Relaxed structures: RbNa2SbO4

In RbNa2SbO4, every Rb atom was replaced by K or Cs. Each began in the structure of RbNa2SbO4, and the atoms and the lattice relaxed within its symmetry.

RbNa2SbO4 (I-42m), relaxed in LDA (VASP):
{"group": "I-42m", "cell": {"a": 5.87, "c": 7.422}, "sites": [["Na", "4d", 0, 0.5, 0.25], ["O", "8i", 0.1883, 0.1883, 0.3557], ["Rb", "2a", 0, 0, 0], ["Sb", "2b", 0, 0, 0.5]]}

KNa2SbO4 (I-42m), relaxed in r2SCAN+D3(BJ) (our DFT code):
{"group": "I-42m", "cell": {"a": 5.867, "c": 7.325}, "sites": [["K", "2a", 0, 0, 0], ["Na", "4d", 0, 0.5, 0.25], ["O", "8i", 0.1891, 0.1891, 0.3574], ["Sb", "2b", 0, 0, 0.5]]}

KNa2SbO4 (I-42m), relaxed in LDA (CP2K):
{"group": "I-42m", "cell": {"a": 5.805, "c": 7.275}, "sites": [["K", "2a", 0, 0, 0], ["Na", "4d", 0, 0.5, 0.25], ["O", "8i", 0.1924, 0.1924, 0.3563], ["Sb", "2b", 0, 0, 0.5]]}

CsNa2SbO4 (I-42m), relaxed in PBEsol (our DFT code):
{"group": "I-42m", "cell": {"a": 6.025, "c": 7.948}, "sites": [["Cs", "2a", 0, 0, 0], ["Na", "4d", 0, 0.5, 0.25], ["O", "8i", 0.1812, 0.1812, 0.3613], ["Sb", "2b", 0, 0, 0.5]]}

CsNa2SbO4 (I-42m), relaxed in LDA (VASP):
{"group": "I-42m", "cell": {"a": 5.942, "c": 7.747}, "sites": [["Cs", "2a", 0, 0, 0], ["Na", "4d", 0, 0.5, 0.25], ["O", "8i", 0.1835, 0.1835, 0.3577], ["Sb", "2b", 0, 0, 0.5]]}

CsNa2SbO4 (I-42m), relaxed in r2SCAN+D3(BJ) (our DFT code):
{"group": "I-42m", "cell": {"a": 6.005, "c": 7.899}, "sites": [["Cs", "2a", 0, 0, 0], ["Na", "4d", 0, 0.5, 0.25], ["O", "8i", 0.1802, 0.1802, 0.3603], ["Sb", "2b", 0, 0, 0.5]]}

KNa2SbO4 (I-42m), held on the lattice of RbNa2SbO4, relaxed in r2SCAN (our DFT code):
{"group": "I-42m", "cell": {"a": 5.951, "c": 7.658}, "sites": [["K", "2a", 0, 0, 0], ["Na", "4d", 0, 0.5, 0.25], ["O", "8i", 0.1862, 0.1862, 0.3618], ["Sb", "2b", 0, 0, 0.5]]}

KNa2SbO4 (I-42m), held on the lattice of RbNa2SbO4, relaxed in PBEsol (our DFT code):
{"group": "I-42m", "cell": {"a": 5.948, "c": 7.679}, "sites": [["K", "2a", 0, 0, 0], ["Na", "4d", 0, 0.5, 0.25], ["O", "8i", 0.1875, 0.1875, 0.3622], ["Sb", "2b", 0, 0, 0.5]]}

KNa2SbO4 (I-42m), held on the lattice of RbNa2SbO4, relaxed in r2SCAN+D3(BJ) (our DFT code):
{"group": "I-42m", "cell": {"a": 5.928, "c": 7.545}, "sites": [["K", "2a", 0, 0, 0], ["Na", "4d", 0, 0.5, 0.25], ["O", "8i", 0.1871, 0.1871, 0.3602], ["Sb", "2b", 0, 0, 0.5]]}

KNa2SbO4 (I-42m), held on the lattice of RbNa2SbO4, relaxed in LDA (CP2K):
{"group": "I-42m", "cell": {"a": 5.874, "c": 7.457}, "sites": [["K", "2a", 0, 0, 0], ["Na", "4d", 0, 0.5, 0.25], ["O", "8i", 0.1902, 0.1902, 0.3585], ["Sb", "2b", 0, 0, 0.5]]}
